Relaxed structures: amorphous SiO2/HfO2 with an oxide layer of 75% Ca and 25% U

Each slab has the added oxide between SiO2 below and HfO2 above. Learned potentials melted, quenched and relaxed it. DFT then relaxed only its middle, for up to 12 steps.

A slab (Ca6Hf24O108Si24U2), relaxed in r2SCAN:
164
Lattice="10.5 0 0 0 10.5 0 0 0 29" pbc="T T F"
O 8.869 8.301 5.3
O 10.175 5.834 5.421
O 6.502 7.397 5.547
O 0.759 0.532 5.558
O 0.396 3.266 5.603
O 6.655 10.052 5.55
O 6.299 2.237 5.687
O 8.28 4 5.702
O 0.887 8.255 5.862
Si 7.415 8.677 5.944
Si 10.03 7.358 5.988
Si 9.808 4.388 6.096
O 5.803 4.938 6.099
Si 6.811 3.659 6.293
Si 0.844 1.93 6.408
Si 6.358 0.833 6.531
Si 0.954 9.727 6.543
Si 6.037 6.415 6.743
O 2.39 1.992 6.971
O 4.859 0.7 7.247
O 2.43 9.941 7.211
O 7.738 0.859 7.43
O 4.779 7.23 7.384
O 10.222 1.77 7.608
O 9.678 7.114 7.551
O 7.6 8.695 7.587
O 10.159 9.803 7.565
Si 3.263 0.778 7.682
O 9.866 4.404 7.711
O 6.827 3.411 7.89
O 7.197 6.24 7.901
Si 9.21 0.554 8.077
Si 8.287 7.394 8.319
O 2.878 5.903 8.452
O 4.265 3.652 8.709
Si 3.914 7.117 8.727
O 1.472 3.667 9.089
O 3.051 8.442 9.137
O 3.007 0.952 9.225
Si 5.842 3.395 9.174
Si 10.452 4.44 9.209
Si 2.93 4.452 9.209
O 9.241 0.138 9.685
O 8.585 7.935 9.81
O 0.218 5.749 10.018
O 4.837 6.86 10.043
O 5.773 2.023 10.066
O 9.38 3.463 10.069
O 6.725 4.397 10.146
Ca 1.171 1.511 10.157
O 0.607 8.758 10.152
Si 9.529 9.126 10.403
Si 2.198 8.762 10.471
O 3.127 4.665 10.821
Si 8.063 3.93 10.978
O 2.385 10.1 11.377
O 2.722 7.561 11.495
Si 4.436 7.321 11.571
Si 5.997 2.099 11.685
O 2.502 2.367 11.846
O 5.011 8.832 11.816
O 7.517 2.672 11.877
O 8.569 5.117 11.924
Ca 1.161 5.912 11.974
O 9.285 9.207 11.986
Si 3.372 3.717 12.154
O 4.9 3.145 12.339
O 5.913 0.679 12.437
O 0.367 0.957 12.578
O 4.784 6.34 12.722
Si 5.388 9.773 13.078
U 2.24 0.656 13.195
O 2.647 4.566 13.311
Si 8.763 5.448 13.511
Hf 9.697 10.013 13.745
O 10.348 5.583 13.798
O 7.845 6.742 13.787
O 6.466 9.029 14.023
O 4.064 10.17 13.975
O 8.518 1.001 14.098
O 8.218 4.189 14.363
O 1.125 9.883 14.447
O 2.449 1.995 14.579
Ca 4.083 6.038 14.728
Si 7.452 7.956 14.783
Ca 1.039 3.894 14.939
O 8.849 8.733 15.079
Hf 8.087 2.475 15.215
O 5.414 4.252 15.366
O 2.852 4.435 16.091
O 6.695 7.32 16.074
O 6.439 1.852 16.186
O 9.784 2.501 16.209
O 3.361 7.637 16.183
U 4.339 3.111 16.334
Ca 3.068 9.916 16.397
O 3.366 1.744 16.997
O 1.031 0.486 17.781
O 8.285 5.425 17.838
O 5.077 10.402 17.831
O 8.445 0.22 17.947
O 4.787 5.392 17.866
O 1.443 6.012 18.005
Hf 6.593 6.635 17.959
Hf 3.283 6.931 17.974
Ca 9.918 7.052 17.957
Hf 6.594 1.26 18.126
Hf 9.939 1.731 18.079
O 5.443 2.858 18.519
O 8.077 2.641 18.676
O 7.833 8.017 18.694
O 2.764 8.806 18.659
O 5.097 7.777 18.773
O 10.45 3.466 18.98
O 2.914 3.51 19.302
O 10.348 8.725 19.348
Hf 8.515 4.431 19.508
Hf 1.407 4.763 19.547
Hf 4.68 9.597 19.536
Hf 1.36 10.069 19.469
Hf 4.66 4.319 19.637
Hf 8.562 9.574 19.623
O 6.59 0.128 19.949
O 6.637 5.391 19.898
O 3.163 0.407 20.03
O 10.087 0.717 19.981
O 10.045 5.784 19.992
O 3.186 5.954 19.999
O 1.364 2.413 21.566
O 4.867 2.408 21.565
O 8.372 2.412 21.569
O 1.368 7.663 21.578
O 4.87 7.659 21.574
O 8.375 7.661 21.573
O 1.371 5.136 21.773
O 4.867 5.132 21.763
O 8.372 5.135 21.768
O 1.371 10.383 21.765
O 4.872 10.381 21.759
O 8.376 10.384 21.763
Hf 3.122 0.998 22.045
Hf 6.623 0.999 22.048
Hf 10.123 1.003 22.051
Hf 3.12 6.25 22.061
Hf 6.62 6.249 22.054
Hf 10.122 6.252 22.062
Hf 1.369 3.661 23.155
Hf 4.868 3.661 23.151
Hf 8.37 3.663 23.155
Hf 1.372 8.917 23.16
Hf 4.873 8.915 23.155
Hf 8.374 8.915 23.156
O 3.117 2.367 23.516
O 6.619 2.368 23.521
O 10.12 2.37 23.526
O 3.122 7.622 23.532
O 6.625 7.619 23.526
O 10.121 7.622 23.535
O 3.121 4.809 23.588
O 6.616 4.809 23.578
O 10.119 4.812 23.587
O 3.125 10.064 23.579
O 6.623 10.061 23.577
O 10.123 10.066 23.583

A slab (Ca6Hf24O108Si24U2), relaxed in r2SCAN:
164
Lattice="10.5 0 0 0 10.5 0 0 0 29" pbc="T T F"
O 4.819 0.511 5.277
O 2.461 5.691 5.441
O 5.513 8.206 5.429
O 1.726 8.403 5.544
O 7.354 10.024 5.545
O 10.147 10.12 5.518
O 2.208 0.648 5.606
O 3.628 3.132 5.632
O 5.112 5.533 5.618
O 7.657 6.452 5.583
O 10.402 6.494 5.811
Si 5.764 9.775 5.873
Si 3.611 1.467 5.954
Si 3.704 4.766 6.044
Si 6.106 6.777 6.021
Si 1.202 9.896 6.024
Si 1.471 6.856 6.079
Si 8.765 9.824 6.362
Si 8.962 6.721 6.553
O 8.879 8.307 6.958
O 5.441 9.821 7.48
O 8.666 0.412 7.552
O 3.866 1.414 7.554
O 6.324 6.992 7.627
O 1.096 9.805 7.628
O 8.414 3.063 7.699
O 3.632 4.993 7.665
O 1.766 6.825 7.688
O 8.94 5.704 7.833
Si 7.987 1.631 8.349
Si 5.03 0.634 8.371
O 6.371 1.542 8.421
Si 3.048 6.274 8.509
Si 8.961 4.293 8.63
O 4.09 7.516 8.708
O 0.04 3.918 8.99
Si 5.627 7.171 9.034
Si 1.03 10.292 9.176
O 0.799 1.411 9.377
O 5.736 5.742 9.82
O 4.711 0.384 9.898
O 8.439 1.449 9.908
O 7.991 4.249 9.919
O 6.47 8.222 9.925
O 10.356 9.425 9.897
O 2.541 5.885 9.976
O 2.367 9.902 9.953
Si 0.673 2.872 10.076
O 2.057 3.449 10.66
Si 6.885 5.09 10.755
Si 3.551 10.395 10.94
O 7.926 6.332 11.211
O 10.057 2.887 11.327
Si 2.311 4.983 11.3
Si 7.275 7.824 11.269
Si 8.954 1.659 11.419
O 8.389 8.899 11.535
Si 9.924 9.414 11.457
O 4.146 9.014 11.581
O 9.866 0.446 11.958
O 3.28 0.999 12.014
O 6.326 4.372 12.032
O 1.058 5.367 12.226
O 3.591 4.927 12.262
Ca 4.393 2.805 12.435
O 7.759 1.895 12.469
O 6.185 7.608 12.47
O 0.36 8.594 12.484
Ca 9.469 4.962 12.594
Si 4.904 8.555 12.894
Ca 5.314 5.636 13.697
O 3.979 7.612 13.831
O 5.511 9.699 13.851
Si 7.567 2.36 14.057
O 8.388 3.724 14.201
O 5.921 2.596 14.253
O 9.716 6.662 14.279
O 8.807 9.297 14.283
Ca 2.034 5.311 14.398
U 0.013 8.466 14.602
O 3.848 3.932 14.722
O 2.141 10.058 14.827
O 7.818 1.135 15.077
Hf 7.016 9.752 15.276
Si 5.111 3.342 15.509
O 1.662 7.524 15.466
U 3.482 9.035 15.605
O 0.523 4.469 15.705
Ca 8.778 5.231 15.819
O 6.891 7.834 15.797
O 6.054 4.626 15.94
O 5.216 10.342 16.274
O 4.364 7.703 16.484
O 10.32 8.988 16.606
O 4.969 2.537 16.906
Ca 0.682 0.826 17.388
O 9.87 2.682 17.473
O 2.33 9.392 17.519
O 7.492 9.771 17.475
O 2.069 2.626 17.555
Hf 0.728 4.189 17.604
O 10.128 6.119 17.586
O 2.184 5.943 17.674
O 7.539 5.903 17.697
Hf 6.283 7.698 17.723
Hf 0.957 7.637 17.83
Hf 6.037 0.826 17.935
O 7.21 2.528 17.925
Hf 6.124 4.333 18.056
O 5.112 6.218 18.428
O 5.121 9.081 18.676
O 9.761 0.671 19.133
O 4.46 0.971 19.102
Hf 3.116 2.491 19.197
Hf 8.798 2.535 19.169
O 4.49 3.993 19.183
Hf 8.833 6.06 19.241
O 9.99 8.006 19.233
Hf 3.351 5.796 19.255
Hf 8.611 9.591 19.255
Hf 3.356 9.661 19.281
O 9.86 4.312 19.373
O 2.31 7.748 19.59
O 7.395 7.774 19.579
O 2.026 0.74 19.689
O 7.216 0.657 19.716
O 2.019 4.249 19.711
O 7.332 4.353 19.729
O 3.225 2.511 21.343
O 3.221 6.01 21.342
O 3.227 9.524 21.344
O 8.478 2.512 21.36
O 8.473 6.015 21.36
O 8.482 9.521 21.361
O 0.696 2.512 21.547
O 0.693 6.011 21.543
O 5.947 6.016 21.546
O 0.699 9.513 21.548
O 5.952 2.514 21.553
O 5.953 9.517 21.552
Hf 1.813 0.764 21.829
Hf 7.067 0.765 21.846
Hf 1.809 4.262 21.826
Hf 7.063 4.264 21.843
Hf 1.808 7.762 21.825
Hf 7.062 7.765 21.843
Hf 4.472 2.513 22.933
Hf 9.73 2.509 22.943
Hf 4.471 6.013 22.931
Hf 9.727 6.01 22.942
Hf 4.475 9.517 22.931
Hf 9.732 9.512 22.944
O 3.182 0.768 23.304
O 8.436 0.764 23.322
O 3.178 4.265 23.3
O 8.432 4.263 23.317
O 3.179 7.766 23.294
O 8.433 7.764 23.317
O 0.379 0.761 23.364
O 5.622 0.764 23.365
O 0.375 4.261 23.361
O 5.618 4.266 23.361
O 0.375 7.758 23.359
O 5.618 7.764 23.362

A slab (Ca6Hf24O108Si24U2), relaxed in r2SCAN:
164
Lattice="10.5 0 0 0 10.5 0 0 0 29" pbc="T T F"
O 3.032 5.545 5.195
O 1.016 7.548 5.229
O 3.666 2.724 5.271
O 10.329 9.98 5.42
O 8.821 7.913 5.496
O 6.169 8.656 5.62
O 4.324 0.111 5.656
O 1.853 0.997 5.803
O 9.912 2.078 5.916
O 6.963 6.157 5.86
Si 2.386 6.914 5.877
O 3.54 8.05 5.857
Si 10.304 8.427 5.898
Si 3.625 4.202 5.961
Si 3.38 1.358 6.123
Si 0.332 0.782 6.238
Si 7.364 7.682 6.163
Si 4.714 9.126 6.201
O 7.902 3.769 6.348
O 5.187 4.408 6.328
O 10.488 4.592 6.64
Si 6.7 4.818 6.706
Si 9.413 3.357 6.783
O 2.556 3.998 7.184
O 1.871 6.428 7.36
O 10.494 8.426 7.528
Si 1.29 4.928 7.596
O 3.558 1.579 7.73
O 0.295 0.471 7.842
O 7.48 7.823 7.763
O 4.841 9.188 7.802
O 9.469 2.91 8.344
O 6.757 5.049 8.317
Si 10.331 9.633 8.617
O 4.723 3.605 8.944
Si 3.921 2.19 9.129
O 0.861 4.906 9.198
O 9.377 6.642 9.206
Si 8.211 7.735 9.17
Si 5.172 9.858 9.259
O 8.975 9.216 9.442
O 6.724 10.179 9.431
Si 5.724 4.717 9.519
O 4.533 0.796 9.757
O 0.995 9.602 9.798
O 4.919 6.071 9.909
O 2.601 2.537 10.047
Ca 10.256 2.827 10.242
Si 10.351 5.785 10.182
O 8.075 1.875 10.325
O 7.148 7.301 10.323
O 4.777 8.699 10.344
Si 5.522 7.331 10.778
O 6.39 4.125 10.909
U 7.89 0.303 11.143
O 9.491 4.83 11.134
O 0.7 6.811 11.114
O 10.167 0.691 11.3
Si 0.986 10.246 11.303
Si 2.891 2.145 11.613
O 2.301 0.64 11.749
O 4.472 2.473 11.814
O 7.5 9.257 11.943
Si 5.791 3.319 12.252
Ca 7.737 5.857 12.316
O 5.541 6.986 12.327
O 0.906 9.073 12.408
O 6.852 2.1 12.637
O 2.108 3.198 12.564
Si 0.487 7.504 12.57
O 9.414 7.538 13.07
O 5.718 4.411 13.392
O 8.391 0.342 13.657
O 1.474 6.825 13.657
Ca 4.126 6.042 13.873
Si 7.653 1.716 14.05
O 8.737 2.944 14.218
Si 2.351 3.124 14.202
O 3.537 2.101 14.513
Hf 9.008 9.018 14.581
O 0.921 2.408 14.688
O 2.574 4.577 14.838
O 6.582 1.538 15.211
Si 10.005 3.117 15.22
O 10.439 10.095 15.281
O 10.352 4.654 15.552
O 10.136 7.458 15.661
U 1.249 6.356 15.822
O 3.051 7.022 15.833
O 7.473 8.771 15.758
Hf 4.725 1.119 15.899
O 3.057 10.456 16.029
Hf 1.243 0.685 16.277
O 9.745 2.283 16.569
O 4.706 2.592 17.067
O 5.378 10.38 17.538
O 1.726 2.321 17.561
O 1.213 7.403 17.739
Hf 6.96 8.949 17.716
Ca 3.361 8.764 17.842
O 1.133 10.026 17.833
Ca 6.688 3.694 17.878
O 1.602 4.869 17.866
O 4.8 4.969 17.935
O 8.674 10.126 17.933
O 8.767 4.636 17.957
Hf 10.443 3.527 18.135
Hf 3.332 3.583 18.223
O 5.565 7.657 18.292
O 8.368 7.559 18.354
Hf 10.172 8.707 18.477
O 6.882 1.933 19.222
O 10.038 2.065 19.346
Hf 5.126 0.707 19.528
Ca 1.676 0.924 19.532
O 3.735 2.157 19.504
Hf 8.711 5.928 19.51
Hf 1.598 6.176 19.537
Hf 4.939 6.177 19.488
O 3.231 7.259 19.549
Hf 8.508 0.798 19.573
O 10.42 4.687 19.944
O 6.83 5.173 19.879
O 10.37 7.23 19.872
O 6.836 9.889 19.916
O 3.545 10.005 19.875
O 3.235 4.736 19.983
O 10.19 9.919 20.049
O 1.592 0.641 21.648
O 5.099 0.643 21.643
O 1.588 5.889 21.648
O 5.098 5.888 21.644
O 8.594 5.887 21.648
O 8.602 0.637 21.652
O 1.592 3.364 21.837
O 5.095 3.367 21.837
O 8.593 3.36 21.837
O 1.597 8.616 21.84
O 5.101 8.618 21.828
O 8.602 8.613 21.84
Hf 3.343 4.484 22.13
Hf 6.846 4.484 22.131
Hf 10.342 4.483 22.13
Hf 3.349 9.736 22.126
Hf 6.853 9.736 22.126
Hf 10.349 9.736 22.137
Hf 1.595 1.9 23.229
Hf 5.097 1.901 23.227
Hf 8.595 1.899 23.233
Hf 8.595 7.148 23.23
Hf 1.593 7.15 23.229
Hf 5.096 7.153 23.221
O 3.351 0.612 23.594
O 6.847 0.612 23.596
O 10.35 0.611 23.609
O 3.344 5.864 23.594
O 6.847 5.862 23.6
O 10.344 5.859 23.6
O 3.344 3.052 23.657
O 6.844 3.053 23.661
O 10.343 3.051 23.657
O 3.35 8.303 23.651
O 6.844 8.303 23.652
O 10.346 8.301 23.665

A slab (Ca6Hf24O108Si24U2), relaxed in r2SCAN:
164
Lattice="10.5 0 0 0 10.5 0 0 0 29" pbc="T T F"
O 9.397 2.346 5.167
O 0.727 4.237 5.2
O 8.346 4.826 5.174
O 1.41 1.772 5.637
Si 9.644 3.925 5.569
O 10.32 10.194 5.658
O 3.377 3.662 5.844
O 6.551 6.678 5.78
Si 10.37 1.303 5.953
Si 1.814 3.294 6.047
O 2.364 9.515 6.162
Si 7.235 5.285 6.29
O 6.019 4.172 6.435
O 4.699 8.564 6.386
Si 0.819 9.331 6.612
O 4.219 6.012 6.705
Si 4.443 4.417 6.828
Si 5.361 7.169 6.772
O 0.429 7.787 6.941
O 9.6 4.135 7.156
Si 3.451 9.07 7.29
O 9.992 1.498 7.534
O 1.483 3.366 7.645
O 7.773 5.666 7.8
O 2.749 7.837 8.128
O 0.869 9.965 8.113
Si 0.24 4.218 8.274
Si 1.226 7.245 8.289
O 5.928 7.349 8.3
O 4.053 10.207 8.293
O 4.112 3.984 8.353
O 0.948 5.666 8.386
Si 10.428 0.563 8.788
O 8.9 10.377 8.801
Si 6.994 6.325 9.013
O 0.266 7.822 9.516
O 10.378 3.679 9.737
O 6.261 9.945 9.736
Si 4.623 4.642 9.809
O 6.147 5.2 9.78
O 8.203 6.824 9.94
Si 4.635 10.027 9.85
Si 7.819 10.417 10
O 0.445 0.794 10.292
O 3.744 5.93 10.357
Si 9.415 7.783 10.412
O 4.105 8.641 10.615
O 4.119 0.843 10.666
O 2.27 2.874 10.696
O 7.866 1.244 10.817
O 8.555 9.113 10.805
O 4.728 3.424 10.86
Si 0.864 3.579 11.033
Si 3.682 2.273 11.316
Si 3.695 7.234 11.375
O 0.984 5.039 11.662
Si 0.436 0.953 11.934
O 9.977 7.292 11.851
O 2.164 7.313 11.981
O 0.099 2.599 12.087
Si 0.806 6.489 12.361
O 1.868 0.548 12.566
Ca 8.192 2.412 12.587
O 4.644 6.985 12.673
O 9.831 0.283 12.843
O 3.611 2.291 12.937
Ca 8.155 9.303 12.976
O 7.201 0.707 13.579
O 6.986 7.639 13.791
Si 2.639 1.319 13.87
O 6.202 5.12 13.908
O 0.418 6.21 13.897
Si 5.705 6.645 13.882
O 8.607 3.518 14.591
O 1.41 2.041 14.671
O 3.441 0.338 14.825
Ca 10.495 0.113 15.02
Si 6.943 0.787 15.13
Ca 0.225 3.916 15.084
O 8.963 8.745 15.098
O 1.169 8.735 15.335
O 5.208 7.237 15.38
Hf 6.884 4.008 15.499
Hf 10.38 7.342 15.526
O 6.128 2.13 15.552
Ca 3.361 8.765 15.599
O 6.174 9.945 15.669
Hf 7.161 8.055 15.886
O 8.423 0.852 15.968
O 8.491 6.344 16.092
O 1.399 5.872 16.164
O 5.171 4.721 16.301
Ca 4.801 0.796 17.178
O 7.42 4.179 17.538
O 7.62 9.212 17.626
O 3.027 9.861 17.648
O 10.271 4.638 17.807
Hf 4.937 5.831 17.784
O 6.698 6.958 17.845
O 3.368 7.247 17.816
O 10.342 7.277 17.783
O 10.405 9.942 17.797
O 10.413 1.94 17.893
O 3.089 2.023 17.904
O 3.157 4.663 17.895
U 8.623 0.55 18.064
O 6.886 1.517 18.108
Hf 8.556 5.811 18.136
U 1.568 5.88 18.119
Hf 1.624 0.698 18.334
O 5.224 9.676 19.109
O 5.238 4.489 19.279
Hf 3.482 8.682 19.332
Hf 6.835 3.198 19.377
Hf 3.436 3.252 19.418
Hf 10.273 3.326 19.442
Hf 6.765 8.439 19.404
Hf 10.362 8.594 19.453
O 1.518 4.507 19.701
O 8.553 4.485 19.734
O 8.654 1.968 19.844
O 1.528 7.208 19.83
O 8.625 7.212 19.775
O 1.608 9.735 19.754
O 8.671 9.811 19.768
O 1.568 1.979 19.928
O 5.071 2.077 19.909
O 5.072 7.256 19.885
O 3.345 3.126 21.529
O 6.845 3.128 21.53
O 10.339 3.13 21.531
O 3.344 8.378 21.541
O 6.846 8.38 21.543
O 10.338 8.381 21.544
O 3.346 0.599 21.727
O 6.848 0.6 21.73
O 10.346 0.602 21.73
O 3.347 5.852 21.733
O 6.849 5.853 21.735
O 10.347 5.854 21.737
Hf 1.597 1.715 22.012
Hf 5.098 1.714 22.012
Hf 8.596 1.718 22.015
Hf 1.597 6.967 22.026
Hf 5.099 6.966 22.026
Hf 8.597 6.97 22.03
Hf 3.347 4.377 23.115
Hf 6.848 4.377 23.118
Hf 10.347 4.378 23.119
Hf 3.347 9.633 23.122
Hf 6.847 9.632 23.124
Hf 10.346 9.634 23.125
O 1.598 0.28 23.543
O 5.096 0.28 23.544
O 8.597 0.281 23.546
O 1.596 3.084 23.483
O 5.097 3.083 23.485
O 8.595 3.085 23.49
O 1.6 5.525 23.549
O 5.097 5.524 23.548
O 1.594 8.338 23.497
O 5.096 8.337 23.498
O 8.594 8.338 23.505
O 8.598 5.526 23.55

A slab (Ca6Hf24O108Si24U2), relaxed in r2SCAN:
164
Lattice="10.5 0 0 0 10.5 0 0 0 29" pbc="T T F"
O 9.19 0.723 5.143
O 6.332 1.3 5.122
O 3.861 0.31 5.285
O 1.359 10.039 5.369
O 3.289 8.157 5.549
O 3.444 5.372 5.702
Si 7.74 1.018 5.896
Si 2.856 9.693 5.931
Si 10.483 0.13 6.014
Si 4.929 1.329 5.976
O 4.402 2.863 6.056
Si 3.821 6.833 6.328
O 5.456 6.79 6.345
O 7.414 4.981 6.615
O 1.947 3.514 6.701
Si 3.469 4.04 6.651
O 8.003 7.577 6.711
O 7.447 10.14 6.678
O 9.841 3.925 6.849
O 0.426 1.409 6.884
O 7.867 2.301 6.883
O 9.927 9.384 6.887
Si 6.879 6.454 7.04
Si 0.567 2.962 7.275
Si 8.284 3.799 7.311
Si 8.409 9.022 7.316
O 5.157 0.792 7.509
O 3.045 9.826 7.562
O 3.082 6.84 7.806
O 3.98 4.497 8.156
O 5.314 8.679 8.329
Si 4.472 10.071 8.335
O 6.716 6.516 8.659
O 0.556 2.949 8.893
O 8.104 3.951 8.902
O 8.279 9.181 8.908
Si 3.479 5.767 9.013
Si 5.737 7.529 9.403
O 4.057 0.059 9.861
O 4.5 6.649 9.908
O 2.556 5.037 10.108
Si 0.306 2.426 10.415
Si 7.903 9.192 10.449
O 0.519 0.871 10.53
Si 8.102 3.981 10.524
O 6.576 8.211 10.582
Ca 1.442 9.472 10.847
O 3.663 2.558 10.943
O 9.384 3.023 10.917
O 7.482 0.129 10.962
O 8.381 5.439 11.142
O 6.779 3.302 11.23
Si 3.958 0.971 11.288
Si 2.792 3.906 11.292
O 9.042 8.513 11.342
O 1.258 3.365 11.48
O 0.677 7.181 11.934
O 5.312 0.801 12.127
O 2.75 0.292 12.153
Ca 10.176 5.08 12.424
Si 6.78 0.169 12.465
Ca 7.083 7.035 12.473
O 3.338 4.723 12.581
O 4.564 7.257 12.595
Si 10.032 8.063 12.594
O 5.95 5.146 12.798
Si 6.584 3.634 12.854
O 0.231 9.508 13.031
O 6.634 9.23 13.117
Si 4.463 5.792 13.203
O 7.812 1.051 13.329
O 8.258 3.648 13.268
O 9.118 7.232 13.637
O 10.308 1.851 13.795
Si 8.722 2.208 13.939
O 5.768 2.834 13.926
U 1.379 0.391 14.093
Ca 4.821 8.71 14.346
O 2.542 1.631 14.77
O 4.438 6.003 14.8
O 2.346 9.371 14.809
O 8.389 2.504 15.493
O 7.574 5.345 15.453
O 9.025 9.315 15.716
Hf 8.588 7.369 15.79
Ca 4.78 2.124 15.951
O 6.484 7.664 16.044
O 5.181 10.269 16.02
Si 7.828 3.895 16.145
O 10.435 6.342 16.089
Ca 1.758 7.739 16.547
Hf 5.432 5.65 16.587
O 6.395 3.622 16.848
O 3.907 4.385 16.811
O 0.011 1.474 17.45
O 8.842 4.105 17.414
Hf 5.621 9.082 17.433
Hf 9.329 10.418 17.387
O 4.396 7.231 17.475
O 0.416 9.259 17.563
O 8.678 7.085 17.757
Hf 10.3 5.612 18.008
O 3.924 1.964 18.145
O 1.016 3.98 18.29
O 7.46 9.534 18.295
O 7.591 1.723 18.531
Hf 3.003 3.83 18.51
O 1.063 7.001 18.541
O 6.498 5.577 18.574
O 4.02 9.439 18.612
U 7.54 3.722 19.154
Hf 0.488 1.842 19.382
O 3.597 5.397 19.444
O 9.646 0.107 19.505
Hf 7.725 7.059 19.542
Hf 0.632 8.882 19.52
O 1.729 0.17 19.581
Hf 3.986 7.294 19.559
Hf 3.72 0.738 19.66
O 8.876 5.356 19.66
Hf 7.524 0.322 19.973
O 5.65 0.274 20.105
O 2.353 2.603 20.108
O 9.305 2.801 20.132
O 5.943 3.203 20.11
O 5.896 7.874 20.05
O 9.283 8.176 20.185
O 2.391 8.22 20.256
O 0.575 1.553 21.778
O 4.071 1.554 21.78
O 7.574 1.553 21.779
O 0.575 6.804 21.783
O 4.072 6.803 21.784
O 7.571 6.805 21.783
O 0.572 4.075 21.971
O 4.073 4.076 21.976
O 7.573 4.076 21.974
O 0.572 9.325 21.974
O 4.075 9.328 21.973
O 7.572 9.325 21.977
Hf 2.322 2.958 22.264
Hf 5.822 2.958 22.264
Hf 9.322 2.958 22.264
Hf 2.323 8.208 22.267
Hf 5.821 8.207 22.27
Hf 9.322 8.207 22.268
Hf 0.573 0.292 23.36
Hf 4.074 0.292 23.361
Hf 7.573 0.291 23.362
Hf 0.573 5.541 23.362
Hf 4.072 5.542 23.365
Hf 7.573 5.542 23.363
O 2.321 1.582 23.736
O 5.823 1.576 23.731
O 9.322 1.577 23.733
O 2.322 6.832 23.739
O 5.819 6.827 23.739
O 9.323 6.829 23.737
O 2.32 4.39 23.791
O 5.823 4.386 23.793
O 9.323 4.388 23.791
O 2.324 9.642 23.789
O 5.822 9.636 23.798
O 9.323 9.638 23.794

A slab (Ca6Hf24O108Si24U2), relaxed in r2SCAN:
164
Lattice="10.5 0 0 0 10.5 0 0 0 29" pbc="T T F"
O 3.067 4.83 5.177
O 4.667 7.1 5.245
O 5.625 4.54 5.297
O 2.52 8.545 5.372
O 5.421 1.825 5.558
O 1.335 2.779 5.587
O 0.708 10.421 5.629
Si 4.436 5.567 5.691
O 0.04 7.7 5.707
O 4.965 9.688 5.69
O 9.241 5.176 5.817
Si 4.02 8.399 5.981
O 3.071 0.876 6.078
O 7.597 3.036 6.056
Si 1.106 8.886 6.09
Si 1.522 1.25 6.192
Si 5.995 3.208 6.162
Si 2.011 4.146 6.219
Si 4.64 0.647 6.323
Si 10.241 6.297 6.485
O 1.077 5.396 6.673
Si 8.636 4.002 6.787
O 4.352 5.691 7.312
O 9.753 3.099 7.528
O 2.792 3.655 7.572
O 3.855 8.33 7.611
O 1.115 1.322 7.737
O 5.402 3.393 7.686
O 1.316 8.785 7.716
O 5.012 0.699 7.908
O 7.817 4.798 7.943
O 9.558 6.74 7.904
Si 4.153 4.334 8.171
Si 10.461 2.067 8.546
Si 2.661 8.774 8.633
Si 8.626 5.834 8.873
O 2.762 10.332 8.965
Si 4.101 0.598 9.294
O 9.306 1.34 9.312
Ca 7.424 2.258 9.395
O 7.591 6.964 9.419
O 1.042 2.961 9.545
O 3.717 4.453 9.709
O 3.657 2.024 9.851
O 2.731 7.978 10.03
O 9.107 4.965 10.149
Si 2.531 3.179 10.19
O 4.915 10.209 10.33
Si 7.779 7.536 10.938
O 6.785 8.759 11.15
O 6.747 1.084 11.205
O 9.286 8.067 11.171
O 7.251 3.56 11.378
Si 6.016 10.124 11.5
O 2.446 3.579 11.706
Si 8.368 4.799 11.681
Si 2.535 8.146 11.69
O 7.485 6.196 11.837
O 1.113 8.955 11.809
Ca 4.443 4.753 12.199
O 2.692 6.671 12.311
Si 6.738 2.293 12.389
Si 10.147 8.69 12.434
O 3.546 9.123 12.479
O 9.485 4.495 12.706
Ca 1.121 5.096 12.688
O 5.266 2.579 12.92
O 9.394 10.011 13.027
O 5.741 10.116 13.068
O 7.974 1.838 13.277
O 10.371 7.49 13.503
Si 4.317 9.675 13.842
O 6.67 4.562 13.916
Si 9.032 0.817 13.961
O 3.515 4.434 14.107
O 10.349 1.648 14.335
O 3.732 0.582 14.366
Hf 3.87 2.573 14.712
O 4.514 8.507 14.915
O 0.715 5.057 14.951
Ca 3.498 6.444 15.165
O 8.226 0.369 15.312
Hf 0.198 3.212 15.508
O 8.576 6.251 15.46
U 10.348 6.915 15.575
O 2.101 2.668 15.74
U 6.978 4.624 15.761
O 8.574 3.325 15.884
O 9.611 8.839 15.947
O 5.594 5.934 15.991
O 1.61 7.567 16.019
O 5.239 2.975 16.123
Si 8.852 10.144 16.608
Ca 5.355 8.062 17.305
O 9.765 0.705 17.499
O 0.027 3.419 17.551
O 7.747 9.382 17.563
O 10.373 6.343 17.839
O 3.41 6.448 17.799
O 3.407 9.163 17.791
O 7.099 3.934 17.895
O 3.84 1.3 17.971
O 7.106 1.35 17.979
Ca 1.985 2.434 18.023
O 7.286 6.655 18.01
Hf 5.43 2.433 18.153
Hf 8.768 2.603 18.199
O 0.14 8.844 18.236
Hf 1.969 7.926 18.259
Hf 8.884 7.807 18.528
O 5.033 4.066 19.23
O 1.963 4.184 19.34
O 5.509 9.351 19.31
Hf 3.703 10.366 19.41
Hf 0.179 5.093 19.461
Hf 7.006 5.338 19.478
Hf 3.587 5.43 19.503
Hf 7.114 10.46 19.52
O 8.921 4.064 19.589
Hf 0.151 10.379 19.584
O 1.963 9.277 19.837
O 1.678 1.249 19.857
O 8.96 1.368 19.903
O 1.778 6.632 19.931
O 8.777 9.261 19.926
O 5.452 1.342 19.99
O 5.366 6.485 20.003
O 8.865 6.515 20.034
O 0.107 0.158 21.617
O 3.606 0.157 21.619
O 7.107 0.158 21.616
O 0.108 5.408 21.619
O 3.606 5.406 21.621
O 7.106 5.407 21.619
O 0.109 2.685 21.812
O 3.608 2.684 21.813
O 7.107 2.684 21.812
O 0.108 7.935 21.813
O 3.607 7.933 21.816
O 7.108 7.934 21.812
Hf 1.857 1.572 22.102
Hf 5.357 1.571 22.101
Hf 8.858 1.572 22.101
Hf 1.857 6.821 22.105
Hf 5.357 6.82 22.104
Hf 8.858 6.821 22.103
Hf 0.108 4.157 23.202
Hf 3.608 4.156 23.203
Hf 7.108 4.156 23.202
Hf 0.108 9.408 23.202
Hf 3.609 9.407 23.203
Hf 7.108 9.407 23.2
O 1.855 0.202 23.576
O 5.358 0.202 23.575
O 8.856 0.201 23.573
O 1.858 3.009 23.627
O 5.358 3.011 23.627
O 8.857 3.009 23.626
O 8.857 5.45 23.575
O 1.855 5.451 23.579
O 5.357 5.452 23.578
O 1.857 8.26 23.628
O 5.359 8.262 23.626
O 8.858 8.26 23.627
